Relaxed point defects in SbBiNb2O8 (P21)

Each is one defect in a periodic cell, named by the atoms that it adds and removes. Nearby atoms may have rearranged, and its site needn't be the most stable one. Unless it was free, the lattice is the bulk crystal's, which may come from another functional.

One O vacancy (Bi8Nb16O63Sb8, charge +2), loosely relaxed in r2SCAN:
95
Lattice="-0.1047 0 11.2673 -9.913 0 -5.5935 0 -11.8076 0" pbc="T T T"
O -8.215 -4.71 -4.563
O -9.064 -6.952 -3.654
Nb -9.929 -8.818 -3.375
O -8.525 -2.172 -3.236
Bi -7.327 -11.701 -2.922
Bi -7.5 -5.817 -2.62
O -6.37 -8.072 -2.351
Nb -9.89 -2.903 -2.169
Nb -4.893 -2.908 -2.178
O -3.827 -9.593 -1.971
O -8.761 -9.458 -2.022
O -5.755 -1.025 -1.895
O -9.131 -4.69 -1.683
O -4.164 -4.702 -1.726
O -6.594 -10.592 -0.971
O -8.267 -6.973 -0.763
O -3.335 -7.036 -0.824
O -6.398 -3.503 -0.754
O -1.393 -3.511 -0.773
Nb -2.403 -8.857 -0.516
Nb -7.485 -8.845 -0.542
O -8.964 -2.257 -0.385
O -3.96 -2.251 -0.406
Sb -0.241 -0.055 -0.132
Sb -5.226 -0.014 -0.123
Sb -9.675 -5.855 0.128
Sb -4.701 -5.933 0.158
O -0.942 -8.153 0.432
O -5.992 -8.152 0.494
Nb -7.492 -2.928 0.602
Nb -2.494 -2.946 0.591
O -3.519 -9.407 0.843
O -6.646 -1.071 0.835
O -1.64 -1.09 0.84
O -8.534 -9.41 0.859
O -3.317 -4.734 1.01
O -8.314 -4.713 1.052
O -5.808 -10.591 1.781
O -0.755 -10.59 1.772
O -4.178 -6.966 1.939
O -9.183 -6.975 1.97
O -1.194 -3.553 2.125
O -6.183 -3.536 2.149
Nb -5.095 -8.822 2.174
O -8.568 -2.169 2.393
O -3.592 -2.174 2.368
Bi -2.395 -11.747 2.664
Bi -7.419 -0.023 2.656
Bi -7.598 -5.825 2.943
Bi -2.58 -5.834 2.918
O -1.432 -8.125 3.264
Nb -4.961 -2.892 3.438
O -3.838 -9.487 3.507
O -6.378 -8.173 3.457
Nb -9.945 -2.954 3.454
O -9.049 -9.556 3.596
O -5.871 -1.068 3.762
O -0.886 -1.075 3.75
O -9.137 -4.698 3.928
O -4.186 -4.689 3.907
O -6.702 -10.598 4.649
O -1.755 -10.638 4.684
Nb -7.805 -8.969 4.797
O -3.333 -6.956 4.783
Nb -2.647 -8.869 4.934
O -8.245 -6.991 4.901
O -1.467 -3.552 4.876
O -6.395 -3.54 4.928
O -8.98 -2.267 5.231
O -4.002 -2.232 5.205
Sb -5.325 -11.796 5.504
Sb -0.34 -0.019 5.504
Sb -4.747 -5.836 5.653
Sb -9.674 -5.914 5.845
O -1.132 -8.158 6.03
Nb -2.555 -2.924 6.215
O -3.814 -9.259 6.334
Nb -7.523 -2.916 6.254
O -8.482 -9.346 6.471
O -1.695 -1.106 6.488
O -6.697 -1.037 6.496
O -3.457 -4.709 6.641
O -0.921 -10.6 7.359
O -5.906 -10.451 7.351
O -4.329 -6.991 7.523
Nb -0.302 -8.755 7.646
O -1.231 -3.596 7.74
O -6.209 -3.506 7.778
Nb -4.998 -8.85 8.022
O -3.602 -2.204 8.025
Bi -2.45 -0.007 8.364
Bi -2.74 -5.862 8.559
O -1.592 -8.159 8.877
O -0.887 -1.085 9.375
O -1.739 -10.648 10.301

One O vacancy (Bi8Nb16O63Sb8, charge +1, atomic moments summing to 0.9 μB), loosely relaxed in r2SCAN:
95
Lattice="-0.1047 0 11.2673 -9.913 0 -5.5935 0 -11.8076 0" pbc="T T T"
O -8.21 -4.705 -4.569
O -9.088 -6.932 -3.648
Nb -9.913 -8.826 -3.394
O -8.51 -2.173 -3.233
Bi -7.331 -11.732 -2.91
Bi -7.488 -5.854 -2.627
O -6.388 -8.086 -2.392
Nb -9.879 -2.901 -2.161
Nb -4.879 -2.917 -2.176
O -3.818 -9.605 -1.994
O -8.81 -9.451 -2.004
O -5.755 -1.036 -1.887
O -9.115 -4.685 -1.684
O -4.153 -4.7 -1.728
O -6.591 -10.6 -0.981
O -8.272 -6.96 -0.792
O -3.37 -7.043 -0.84
O -1.372 -3.511 -0.764
O -6.378 -3.504 -0.749
Nb -7.466 -8.84 -0.564
Nb -2.405 -8.852 -0.531
O -8.942 -2.264 -0.387
O -3.939 -2.255 -0.409
Sb -5.231 -0.001 -0.112
Sb -0.235 -0.048 -0.122
Sb -9.658 -5.839 0.112
Sb -4.708 -5.936 0.167
O -6.059 -8.09 0.515
O -1.016 -8.106 0.477
Nb -2.485 -2.955 0.595
Nb -7.478 -2.939 0.606
O -8.581 -9.403 0.81
O -3.56 -9.405 0.821
O -6.641 -1.077 0.84
O -1.629 -1.095 0.846
O -8.292 -4.721 1.049
O -3.302 -4.741 1.003
O -5.839 -10.597 1.743
O -0.763 -10.596 1.763
O -4.175 -6.964 1.939
O -9.166 -6.98 1.967
O -1.179 -3.553 2.129
O -6.159 -3.525 2.147
Nb -5.079 -8.839 2.152
O -8.554 -2.176 2.396
O -3.572 -2.169 2.368
Bi -2.385 -11.764 2.669
Bi -7.412 -0.033 2.664
Bi -2.568 -5.859 2.915
Bi -7.577 -5.881 2.959
O -1.461 -8.135 3.275
O -6.443 -8.143 3.428
Nb -4.947 -2.886 3.444
Nb -9.928 -2.966 3.461
O -9.037 -9.578 3.583
O -3.94 -9.508 3.571
O -5.849 -1.057 3.767
O -0.874 -1.075 3.754
O -9.129 -4.705 3.923
O -4.171 -4.677 3.899
O -6.7 -10.597 4.665
O -1.762 -10.644 4.694
Nb -7.792 -8.962 4.765
O -3.34 -6.937 4.771
Nb -2.64 -8.858 4.881
O -8.26 -6.979 4.913
O -1.444 -3.555 4.885
O -6.377 -3.533 4.928
O -8.961 -2.269 5.229
O -3.976 -2.233 5.203
Sb -5.32 -11.765 5.534
Sb -0.339 -11.794 5.528
Sb -4.74 -5.825 5.649
Sb -9.682 -5.896 5.844
O -1.225 -8.138 6.111
Nb -2.54 -2.926 6.222
O -3.853 -9.242 6.341
Nb -7.509 -2.921 6.256
O -8.536 -9.311 6.454
O -1.683 -1.108 6.494
O -6.692 -1.042 6.5
O -3.444 -4.706 6.636
O -0.91 -10.617 7.36
O -5.922 -10.491 7.351
O -4.36 -6.966 7.524
Nb -0.287 -8.749 7.635
O -1.218 -3.594 7.746
O -6.195 -3.509 7.776
Nb -4.978 -8.876 7.978
O -3.592 -2.202 8.025
Bi -2.436 -0.007 8.372
Bi -2.748 -5.899 8.554
O -1.568 -8.145 8.923
O -0.873 -1.086 9.383
O -1.734 -10.652 10.312

One Nb vacancy (Bi8Nb15O64Sb8, charge -5), loosely relaxed in r2SCAN:
95
Lattice="-0.1047 0 11.2673 -9.913 0 -5.5935 0 -11.8076 0" pbc="T T T"
Sb -9.682 -6.08 -5.358
O -8.288 -4.763 -4.577
O -9.075 -6.961 -3.596
O -8.522 -2.196 -3.228
Bi -7.114 -11.695 -3.098
Bi -7.564 -5.811 -2.5
O -6.606 -7.83 -2.171
Nb -4.927 -2.983 -2.183
Nb -9.922 -2.892 -2.183
O -8.805 -9.436 -2
O -3.675 -9.564 -1.898
O -5.878 -1.155 -1.833
O -9.319 -4.673 -1.713
O -4.183 -4.743 -1.724
O -6.584 -10.615 -1.02
O -1.551 -3.45 -0.864
O -6.546 -3.619 -0.805
Nb -7.317 -8.758 -0.717
O -3.184 -6.963 -0.726
Nb -2.442 -8.912 -0.617
O -8.357 -6.877 -0.646
O -9.057 -2.286 -0.367
O -4.115 -2.322 -0.347
Sb -5.281 -0.056 -0.137
Sb -4.652 -5.963 0.155
Sb -9.795 -5.948 0.311
O -5.846 -8.228 0.442
O -0.797 -8.132 0.423
Nb -7.546 -2.95 0.594
Nb -2.541 -2.913 0.579
O -8.516 -9.259 0.836
O -6.724 -1.059 0.8
O -1.734 -1.035 0.758
O -3.379 -9.44 0.918
O -3.311 -4.728 1.027
O -8.394 -4.668 1.104
O -5.74 -10.651 1.79
O -0.762 -10.598 1.755
O -4.121 -6.978 1.951
O -9.194 -6.887 2.043
O -6.185 -3.551 2.033
O -1.209 -3.476 2.041
Nb -9.902 -8.876 2.226
Nb -5.022 -8.841 2.216
Nb -0.05 -8.839 2.217
O -3.63 -2.163 2.382
O -8.537 -2.147 2.408
Bi -7.428 -11.736 2.683
Bi -2.391 -11.654 2.665
Bi -2.648 -5.804 3.027
Bi -7.661 -5.721 3.07
O -6.427 -8.14 3.228
O -1.441 -8.084 3.273
Nb -5.003 -2.95 3.414
O -8.795 -9.441 3.642
O -3.849 -9.422 3.617
O -5.978 -1.143 3.652
O -0.875 -1.025 3.691
O -4.283 -4.692 3.774
O -9.294 -4.654 3.889
O -1.577 -10.532 4.518
O -6.667 -10.661 4.674
O -6.617 -3.642 4.752
O -1.65 -3.428 4.762
O -8.318 -6.979 4.901
O -3.394 -6.986 4.865
Nb -7.378 -8.845 5.129
Nb -2.488 -8.804 5.078
O -9.096 -2.333 5.303
O -4.256 -2.318 5.251
Sb -5.226 -0.12 5.423
Sb -0.442 -0.035 5.542
O -5.881 -8.083 5.895
O -1.034 -8.038 6.052
Sb -4.82 -6.21 6.081
Nb -7.581 -3.033 6.207
Nb -2.664 -2.938 6.221
O -6.727 -1.16 6.315
O -1.999 -0.972 6.282
O -3.288 -9.689 6.462
O -8.379 -9.4 6.592
O -3.353 -4.713 6.658
O -5.35 -11.106 7.367
O -0.89 -10.534 7.383
O -1.214 -3.383 7.614
O -4.05 -7.054 7.65
O -6.235 -3.534 7.726
O -3.727 -2.216 8.02
Bi -3.029 -11.136 8.096
Bi -2.584 -5.948 8.609
O -1.441 -8.064 8.895
Nb -0.086 -2.828 9.022
O -0.831 -1.061 9.359
O -1.589 -10.579 10.278
Sb -0.338 -0.087 11.047

One Nb vacancy (Bi8Nb15O64Sb8, charge -4, atomic moments summing to 0.8 μB), loosely relaxed in r2SCAN:
95
Lattice="-0.1047 0 11.2673 -9.913 0 -5.5935 0 -11.8076 0" pbc="T T T"
Sb -9.718 -6.15 -5.359
O -8.308 -4.805 -4.585
O -9.085 -6.983 -3.591
O -8.527 -2.192 -3.215
Bi -7.127 -11.73 -3.088
Bi -7.586 -5.828 -2.484
O -6.607 -7.822 -2.166
Nb -4.933 -2.99 -2.18
O -8.799 -9.453 -1.999
O -3.662 -9.581 -1.923
O -5.885 -1.156 -1.831
O -9.354 -4.675 -1.69
O -4.191 -4.746 -1.728
O -6.564 -10.609 -1.04
O -1.571 -3.456 -0.886
O -6.544 -3.605 -0.799
Nb -7.308 -8.763 -0.712
O -3.178 -6.957 -0.73
Nb -2.456 -8.924 -0.637
O -8.376 -6.889 -0.65
O -9.063 -2.285 -0.358
O -4.123 -2.322 -0.348
Sb -5.271 -0.053 -0.139
Sb -4.652 -5.958 0.155
Sb -9.793 -5.937 0.317
O -5.848 -8.217 0.444
O -0.788 -8.144 0.424
Nb -7.556 -2.937 0.591
Nb -2.544 -2.916 0.563
O -8.506 -9.272 0.839
O -6.725 -1.049 0.802
O -1.737 -1.037 0.751
O -3.383 -9.433 0.909
O -3.317 -4.722 1.036
O -8.373 -4.67 1.105
O -0.758 -10.61 1.735
O -5.743 -10.636 1.769
O -4.127 -6.965 1.963
O -9.175 -6.895 2.041
O -6.159 -3.531 2.041
O -1.211 -3.475 2.037
Nb -9.883 -8.867 2.235
Nb -0.054 -8.856 2.233
Nb -5.012 -8.834 2.222
O -8.52 -2.147 2.423
O -3.626 -2.143 2.384
Bi -2.389 -11.659 2.65
Bi -7.435 -11.686 2.651
Bi -2.633 -5.82 3.032
Bi -7.662 -5.737 3.073
O -6.422 -8.14 3.234
O -1.447 -8.085 3.272
Nb -4.992 -2.953 3.401
Nb -0.033 -2.892 3.412
Nb -9.978 -2.824 3.442
O -8.772 -9.464 3.639
O -3.851 -9.432 3.619
O -5.955 -1.092 3.648
O -0.868 -1.016 3.688
O -4.223 -4.631 3.831
O -9.297 -4.659 3.868
O -1.556 -10.516 4.498
O -6.615 -10.665 4.666
O -6.588 -3.592 4.775
O -1.689 -3.367 4.767
O -8.326 -7.004 4.899
O -3.392 -6.982 4.861
Nb -7.367 -8.845 5.14
Nb -2.492 -8.816 5.091
O -9.136 -2.367 5.311
O -4.286 -2.101 5.277
Sb -5.344 -0.255 5.427
Sb -0.43 -0.014 5.526
O -5.877 -8.082 5.911
O -1.044 -8.046 6.067
Sb -4.82 -6.209 6.073
Nb -7.629 -3.094 6.223
Nb -2.647 -2.91 6.272
O -6.851 -1.167 6.299
O -1.998 -0.921 6.293
O -3.275 -9.754 6.447
O -8.365 -9.419 6.593
O -3.409 -4.643 6.646
O -5.29 -11.254 7.289
O -0.861 -10.533 7.389
O -4.023 -7.047 7.629
O -1.212 -3.345 7.59
O -6.249 -3.516 7.722
O -3.73 -2.192 8.037
Bi -2.93 -11.191 8.101
Bi -2.577 -5.957 8.623
O -1.424 -8.051 8.905
O -0.826 -1.058 9.353
O -1.578 -10.578 10.264
Sb -0.334 -0.086 11.05

One Bi vacancy (Bi7Nb16O64Sb8, charge -3), loosely relaxed in r2SCAN:
95
Lattice="-0.1047 0 11.2673 -9.913 0 -5.5935 0 -11.8076 0" pbc="T T T"
O -8.209 -4.762 -4.62
O -9.099 -6.963 -3.68
O -8.614 -2.358 -3.303
Bi -7.525 -5.825 -2.661
O -6.385 -8.1 -2.343
Nb -9.905 -2.933 -2.152
Nb -4.961 -2.836 -2.204
O -3.76 -9.481 -2.102
O -8.855 -9.336 -1.992
O -5.694 -1.119 -1.85
O -9.149 -4.718 -1.709
O -4.206 -4.703 -1.711
O -6.536 -10.557 -0.909
O -3.344 -7.003 -0.821
O -8.204 -6.943 -0.755
O -6.48 -3.527 -0.789
O -1.405 -3.533 -0.742
Nb -7.395 -8.906 -0.59
Nb -2.467 -8.844 -0.584
O -3.973 -2.365 -0.373
O -9.035 -2.277 -0.369
Sb -5.272 -0.069 -0.206
Sb -0.253 -0.03 -0.107
Sb -9.646 -5.948 0.156
Sb -4.716 -5.917 0.15
O -1.021 -8.148 0.415
O -5.966 -8.122 0.484
Nb -2.502 -2.954 0.625
Nb -7.51 -2.92 0.601
O -8.499 -9.435 0.817
O -3.548 -9.429 0.788
O -6.705 -1.055 0.812
O -1.656 -1.088 0.85
O -3.313 -4.754 1.013
O -8.336 -4.698 1.063
O -5.787 -10.577 1.849
O -0.836 -10.598 1.757
O -9.11 -6.973 1.947
O -4.141 -6.962 1.924
O -6.18 -3.522 2.084
Nb -5.059 -8.799 2.209
Nb -0.056 -8.827 2.213
O -1.268 -3.611 2.176
O -8.597 -2.18 2.393
O -3.605 -2.188 2.386
Bi -7.379 -11.724 2.719
Bi -2.448 -11.729 2.691
Bi -7.584 -5.805 2.984
Bi -2.613 -5.792 2.961
O -1.467 -8.061 3.236
O -6.405 -8.061 3.318
O -3.818 -9.418 3.54
Nb -9.946 -2.915 3.487
Nb -5.009 -2.895 3.46
O -8.8 -9.441 3.552
O -5.85 -1.062 3.714
O -0.932 -1.095 3.738
O -9.201 -4.695 3.903
O -4.249 -4.696 3.865
O -1.698 -10.635 4.615
O -6.7 -10.62 4.669
O -8.338 -6.969 4.831
O -6.512 -3.559 4.828
O -3.332 -6.956 4.856
O -1.507 -3.608 4.898
Nb -2.498 -8.817 5.024
Nb -7.504 -8.823 5.079
O -9.037 -2.257 5.238
O -4.031 -2.306 5.216
Sb -0.316 -0.047 5.455
Sb -5.338 -11.743 5.634
Sb -4.772 -5.954 5.812
Sb -9.712 -5.9 5.831
O -0.981 -8.187 6.016
O -6.025 -8.149 6.073
Nb -2.572 -2.942 6.239
Nb -7.505 -2.855 6.259
O -8.628 -9.344 6.428
O -3.542 -9.349 6.428
O -6.677 -1.145 6.362
O -1.722 -1.078 6.449
O -3.426 -4.716 6.68
O -5.755 -10.584 7.313
O -0.85 -10.611 7.395
O -4.242 -6.975 7.558
O -6.22 -3.578 7.733
Nb -5.131 -8.917 7.848
Nb -0.09 -8.825 7.808
O -1.262 -3.545 7.772
O -3.623 -2.19 8.007
Bi -2.46 -11.726 8.332
Bi -2.731 -5.811 8.601
O -1.469 -8.116 8.886
O -0.941 -1.07 9.384
O -1.741 -10.639 10.279

One Sb vacancy (Bi8Nb16O64Sb7, charge -3), loosely relaxed in r2SCAN:
95
Lattice="-0.1047 0 11.2673 -9.913 0 -5.5935 0 -11.8076 0" pbc="T T T"
O -8.28 -4.72 -4.599
O -9.085 -6.955 -3.68
O -8.551 -2.218 -3.246
Bi -7.309 -11.671 -2.828
Bi -7.518 -5.823 -2.621
O -6.341 -8.05 -2.343
Nb -9.907 -2.923 -2.16
Nb -4.994 -2.818 -2.18
O -5.86 -1.166 -2.107
O -8.835 -9.345 -2.025
O -4.237 -4.748 -1.752
O -9.146 -4.693 -1.71
O -6.639 -10.532 -1.1
O -8.218 -6.965 -0.781
O -3.294 -6.984 -0.787
O -6.458 -3.566 -0.811
O -1.432 -3.586 -0.733
Nb -2.459 -8.837 -0.574
Nb -7.371 -8.932 -0.543
O -3.958 -2.345 -0.454
O -9.03 -2.255 -0.389
Sb -0.271 -0.044 -0.149
Sb -4.715 -5.912 0.149
Sb -9.619 -5.923 0.177
O -0.957 -8.159 0.389
O -5.93 -8.137 0.478
Nb -2.539 -2.924 0.593
Nb -7.458 -2.833 0.585
O -8.492 -9.497 0.842
O -3.493 -9.397 0.825
O -1.669 -1.072 0.835
O -6.761 -1.133 0.893
O -3.341 -4.71 1.029
O -8.309 -4.707 1.071
O -0.811 -10.593 1.758
O -5.806 -10.524 1.944
O -9.089 -6.999 1.929
O -4.142 -6.933 1.929
O -6.157 -3.565 2.099
O -1.214 -3.569 2.136
Nb -5.059 -8.833 2.217
Nb -0.061 -8.799 2.205
O -8.636 -2.267 2.417
O -3.583 -2.197 2.394
Bi -7.378 -11.773 2.578
Bi -2.435 -11.704 2.676
Bi -7.582 -5.803 2.96
Bi -2.623 -5.817 2.953
O -1.461 -8.058 3.243
O -6.375 -8.039 3.349
Nb -4.986 -2.92 3.429
O -3.784 -9.439 3.542
Nb -9.978 -2.953 3.498
O -8.809 -9.413 3.577
O -5.858 -1.07 3.727
O -0.908 -1.068 3.724
O -9.223 -4.734 3.914
O -4.235 -4.692 3.903
O -1.695 -10.636 4.624
O -6.692 -10.618 4.678
O -3.347 -6.973 4.845
O -6.519 -3.522 4.829
O -8.316 -6.968 4.868
O -1.514 -3.521 4.878
Nb -2.516 -8.84 5.041
Nb -7.482 -8.84 5.069
O -4.075 -2.282 5.235
O -9.064 -2.281 5.262
Sb -0.335 -0.057 5.485
Sb -5.345 -0.035 5.497
Sb -4.769 -5.951 5.8
Sb -9.735 -5.936 5.814
O -1.008 -8.209 6.034
O -6.004 -8.161 6.092
Nb -2.601 -2.939 6.248
Nb -7.538 -2.937 6.258
O -3.585 -9.423 6.421
O -6.758 -1.071 6.42
O -8.561 -9.391 6.47
O -1.751 -1.075 6.458
O -3.411 -4.73 6.657
O -5.826 -10.601 7.404
O -0.869 -10.627 7.419
O -4.195 -6.983 7.542
O -6.215 -3.596 7.691
Nb -0.096 -8.839 7.816
O -1.295 -3.567 7.77
Nb -5.094 -8.823 7.866
O -3.633 -2.198 8.011
Bi -2.503 -11.743 8.345
Bi -2.712 -5.773 8.616
O -1.456 -8.1 8.892
O -3.844 -9.414 9.154
O -0.975 -1.093 9.385
O -1.756 -10.643 10.269

One interstitial O atom (Bi8Nb16O65Sb8, charge -2), loosely relaxed in r2SCAN:
97
Lattice="-0.1047 0 11.2673 -9.913 0 -5.5935 0 -11.8076 0" pbc="T T T"
O -9.055 -6.981 -3.693
O -6.27 -3.537 -3.44
O -8.618 -2.075 -3.315
Bi -7.296 -11.692 -2.956
Bi -7.463 -5.854 -2.681
O -6.282 -8.218 -2.377
Nb -4.952 -2.974 -2.173
Nb -9.889 -2.921 -2.195
O -8.773 -9.425 -2.022
O -8.994 -4.568 -1.942
O -5.886 -1.117 -1.854
O -4.333 -4.727 -1.678
O -6.582 -10.636 -1.021
O -7.968 -7.01 -0.824
O -3.354 -7.066 -0.701
O -6.496 -3.504 -0.71
O -1.449 -3.496 -0.742
Nb -7.403 -8.838 -0.53
Nb -2.462 -8.832 -0.532
O -4.036 -2.29 -0.408
O -9.069 -2.247 -0.395
Sb -5.3 -0.097 -0.126
Sb -0.281 -0.018 -0.122
Sb -9.861 -6.123 0.162
Sb -4.734 -5.952 0.173
O -5.848 -8.25 0.448
O -0.924 -8.177 0.407
Nb -7.613 -2.986 0.636
Nb -2.552 -2.933 0.615
O -6.74 -1.083 0.844
O -1.72 -1.057 0.811
O -8.417 -9.524 0.872
O -3.442 -9.503 0.871
O -3.361 -4.733 1.022
O -8.492 -4.701 1.071
O -5.755 -10.638 1.815
O -0.79 -10.602 1.766
O -9.046 -7.08 1.847
O -4.15 -6.985 1.977
O -6.247 -3.557 2.145
O -1.269 -3.537 2.126
Nb -5.034 -8.834 2.232
Nb -0.027 -8.827 2.212
O -3.667 -2.166 2.348
O -8.622 -2.156 2.405
Bi -7.433 -11.705 2.675
Bi -2.448 -11.69 2.672
Bi -7.663 -5.809 2.913
Bi -2.604 -5.811 2.971
O -1.428 -8.083 3.236
O -6.416 -8.131 3.297
Nb -5.013 -2.915 3.443
Nb -9.981 -2.896 3.488
O -8.832 -9.471 3.596
O -3.813 -9.45 3.57
O -5.921 -1.086 3.733
O -0.939 -1.061 3.713
O -9.29 -4.735 3.86
O -4.21 -4.673 3.909
O -1.691 -10.62 4.582
O -6.692 -10.64 4.651
O -8.337 -6.998 4.831
O -3.316 -6.969 4.839
O -6.459 -3.515 4.905
O -1.537 -3.534 4.854
Nb -2.477 -8.832 5.028
Nb -7.472 -8.853 5.083
O -9.032 -2.269 5.231
O -4.06 -2.185 5.179
Sb -0.37 -0.083 5.45
Sb -5.286 -0.059 5.469
Sb -9.744 -5.968 5.81
Sb -4.752 -5.936 5.809
O -0.889 -8.276 5.961
O -5.98 -8.225 6.07
Nb -2.63 -2.963 6.219
Nb -7.571 -2.937 6.264
O -3.486 -9.442 6.434
O -1.824 -1.047 6.428
O -8.523 -9.442 6.489
O -6.682 -1.083 6.463
O -8.365 -4.741 6.597
O -1.504 -5.751 6.784
O -3.73 -4.512 6.779
O -5.722 -10.651 7.402
O -0.878 -10.602 7.412
O -4.157 -6.975 7.54
Nb -0.098 -8.866 7.843
Nb -4.998 -8.839 7.842
O -1.369 -3.324 7.808
O -3.754 -2.116 8.023
Bi -2.495 -11.739 8.337
Bi -2.536 -5.821 8.566
O -1.437 -8.023 8.891
O -3.793 -9.466 9.177
O -0.938 -1.045 9.391
O -1.708 -10.607 10.264

One interstitial O atom (Bi8Nb16O65Sb8, charge -1, atomic moments summing to 0.8 μB), loosely relaxed in r2SCAN:
97
Lattice="-0.1047 0 11.2673 -9.913 0 -5.5935 0 -11.8076 0" pbc="T T T"
Sb -9.658 -5.987 -5.45
O -8.309 -4.731 -4.602
O -9.058 -6.99 -3.7
O -6.227 -3.567 -3.468
O -8.569 -2.175 -3.237
Bi -7.32 -11.728 -2.945
Bi -7.55 -5.809 -2.649
O -6.297 -8.14 -2.347
Nb -4.937 -2.983 -2.194
Nb -9.928 -2.931 -2.171
O -8.752 -9.454 -2.054
O -3.716 -9.446 -2.086
O -5.871 -1.125 -1.863
O -9.196 -4.713 -1.759
O -4.228 -4.702 -1.686
O -6.588 -10.66 -1.008
O -8.131 -7.033 -0.804
O -3.29 -7.011 -0.75
O -1.464 -3.485 -0.757
O -6.493 -3.539 -0.745
Nb -2.457 -8.811 -0.553
Nb -7.396 -8.891 -0.536
O -9.051 -2.297 -0.368
O -4.062 -2.271 -0.392
Sb -5.256 -0.131 -0.146
Sb -0.291 -0.005 -0.133
Sb -4.69 -5.924 0.129
Sb -9.696 -6.138 0.224
O -0.918 -8.166 0.398
O -5.902 -8.243 0.452
Nb -7.568 -2.979 0.627
Nb -2.554 -2.922 0.602
O -3.462 -9.456 0.841
O -6.699 -1.102 0.838
O -1.74 -1.041 0.802
O -8.452 -9.514 0.85
O -3.359 -4.715 1.037
O -8.414 -4.756 1.056
O -5.74 -10.635 1.823
O -0.817 -10.587 1.755
O -9.029 -7.066 1.914
O -4.149 -6.98 1.945
O -6.226 -3.564 2.143
O -1.232 -3.52 2.092
Nb -5.025 -8.833 2.234
Nb -0.03 -8.833 2.211
O -8.603 -2.183 2.406
O -3.645 -2.18 2.38
Bi -7.407 -11.718 2.681
Bi -2.435 -11.698 2.686
Bi -7.611 -5.8 2.991
Bi -2.622 -5.834 2.977
O -1.408 -8.062 3.248
O -6.4 -8.123 3.304
Nb -9.971 -2.89 3.493
Nb -4.997 -2.931 3.455
O -8.833 -9.466 3.59
O -3.788 -9.436 3.565
O -5.919 -1.102 3.746
O -0.884 -1.049 3.702
O -9.281 -4.726 3.861
O -4.223 -4.69 3.926
O -1.66 -10.606 4.593
O -6.695 -10.654 4.652
O -3.34 -6.983 4.831
O -1.603 -3.428 4.795
O -8.323 -6.99 4.854
O -6.51 -3.565 4.885
Nb -2.469 -8.824 5.041
Nb -7.469 -8.864 5.084
O -4.124 -2.208 5.231
O -9.047 -2.268 5.255
Sb -5.293 -0.092 5.479
Sb -0.366 -0.076 5.478
Sb -4.783 -5.954 5.794
O -0.878 -8.189 5.968
O -5.981 -8.23 6.075
Nb -2.636 -2.97 6.233
Nb -7.576 -2.954 6.259
O -3.48 -9.42 6.448
O -1.847 -1.036 6.413
O -8.54 -9.445 6.472
O -6.7 -1.102 6.476
O -1.44 -5.575 6.568
O -3.723 -4.549 6.776
O -5.764 -10.636 7.43
O -0.888 -10.598 7.383
O -4.155 -6.983 7.515
Nb -0.1 -8.878 7.841
O -1.366 -3.307 7.808
Nb -5.04 -8.838 7.857
O -3.744 -2.106 8.019
Bi -2.504 -11.741 8.327
Bi -2.532 -5.824 8.46
O -1.452 -8.014 8.849
O -0.929 -1.029 9.379
O -1.704 -10.583 10.241

One interstitial Nb atom (Bi8Nb17O64Sb8, charge +5), loosely relaxed in r2SCAN:
97
Lattice="-0.1047 0 11.2673 -9.913 0 -5.5935 0 -11.8076 0" pbc="T T T"
Sb -9.625 -6.021 -5.424
O -8.258 -4.771 -4.583
O -9.063 -7.012 -3.665
Nb -9.881 -8.893 -3.469
O -8.5 -2.235 -3.22
Bi -7.465 -0.117 -2.943
Bi -7.552 -5.795 -2.633
O -6.436 -8.096 -2.282
Nb -9.936 -2.968 -2.208
Nb -4.978 -2.88 -2.215
O -8.847 -9.51 -2
O -5.884 -1.098 -1.866
O -9.172 -4.704 -1.672
O -4.176 -4.634 -1.71
O -6.658 -10.603 -0.982
O -1.692 -10.598 -0.954
O -1.571 -3.625 -0.873
O -8.346 -7.02 -0.775
O -6.478 -3.573 -0.814
O -3.212 -6.93 -0.733
Nb -7.526 -8.877 -0.626
Nb -2.459 -8.765 -0.51
O -8.987 -2.177 -0.396
O -4.032 -2.238 -0.405
Sb -0.285 -11.772 -0.129
Sb -5.279 -0.004 -0.126
Sb -4.701 -5.889 0.086
Sb -9.675 -5.862 0.17
O -6.071 -8.166 0.437
O -0.942 -8.172 0.447
Nb -7.503 -2.928 0.559
Nb -2.571 -2.912 0.566
O -3.589 -9.384 0.78
O -6.641 -1.096 0.848
O -1.694 -1.088 0.794
O -8.528 -9.565 0.872
O -3.405 -4.674 1.047
O -8.31 -4.701 1.074
O -5.796 -10.617 1.728
O -0.828 -10.602 1.742
O -9.057 -7.025 1.941
O -4.246 -6.957 1.934
O -1.182 -3.558 2.047
Nb -5.184 -8.767 2.078
O -6.134 -3.545 2.078
Nb -9.632 -8.892 2.299
O -8.512 -2.189 2.409
O -3.557 -2.192 2.38
Bi -2.459 -0.027 2.611
Bi -7.338 -11.798 2.716
Bi -2.647 -5.823 2.895
Bi -7.595 -5.767 3.017
O -1.438 -8.112 3.235
O -6.506 -8.195 3.298
Nb -4.972 -2.948 3.409
O -3.932 -9.544 3.463
Nb -9.849 -2.842 3.515
O -8.83 -9.676 3.74
O -0.852 -1.065 3.676
O -5.799 -1.096 3.754
O -9.26 -4.71 3.879
O -4.178 -4.682 3.966
O -1.688 -10.625 4.609
Nb -2.579 -8.921 4.582
O -6.589 -10.634 4.706
O -8.333 -7.061 4.846
O -3.369 -7.011 4.778
O -6.509 -3.553 4.81
O -1.481 -3.442 4.843
Nb -7.417 -8.897 5.088
O -9.083 -2.318 5.288
O -4.083 -2.251 5.257
Sb -0.298 -0.139 5.394
Sb -5.251 -0.171 5.517
Sb -4.633 -5.82 5.779
O -1.255 -8.045 6.146
O -6.003 -8.146 6.16
Nb -7.541 -3.013 6.234
Nb -2.56 -2.868 6.222
O -3.616 -9.451 6.323
O -8.511 -9.458 6.515
O -6.743 -1.12 6.469
O -1.724 -1.011 6.477
O -3.264 -4.693 6.716
O -5.895 -10.664 7.549
Nb -2.549 -8.298 7.498
O -1.167 -10.178 7.569
O -4 -7.043 7.555
O -6.223 -3.583 7.711
Nb -5.353 -8.919 7.823
O -1.266 -3.45 7.796
O -3.681 -2.175 8.016
Bi -2.485 -11.761 8.404
Bi -2.353 -5.198 8.844
O -3.701 -9.304 8.952
O -1.313 -7.957 8.963
O -0.871 -1.02 9.363
